Relaxed crystal structures

Ca2FeO3Cl (P4/nmm), relaxed in r2SCAN+U:
{"group": "P4/nmm", "origin": 2, "cell": {"a": 3.831, "c": 13.762}, "sites": [["Ca", "2c", 0.25, 0.25, 0.0934], ["Ca", "2c", 0.25, 0.25, 0.3376], ["Fe", "2c", 0.25, 0.25, 0.7945], ["O", "2c", 0.25, 0.25, 0.932], ["O", "4f", 0.75, 0.25, 0.2303], ["Cl", "2c", 0.25, 0.25, 0.5791]]}
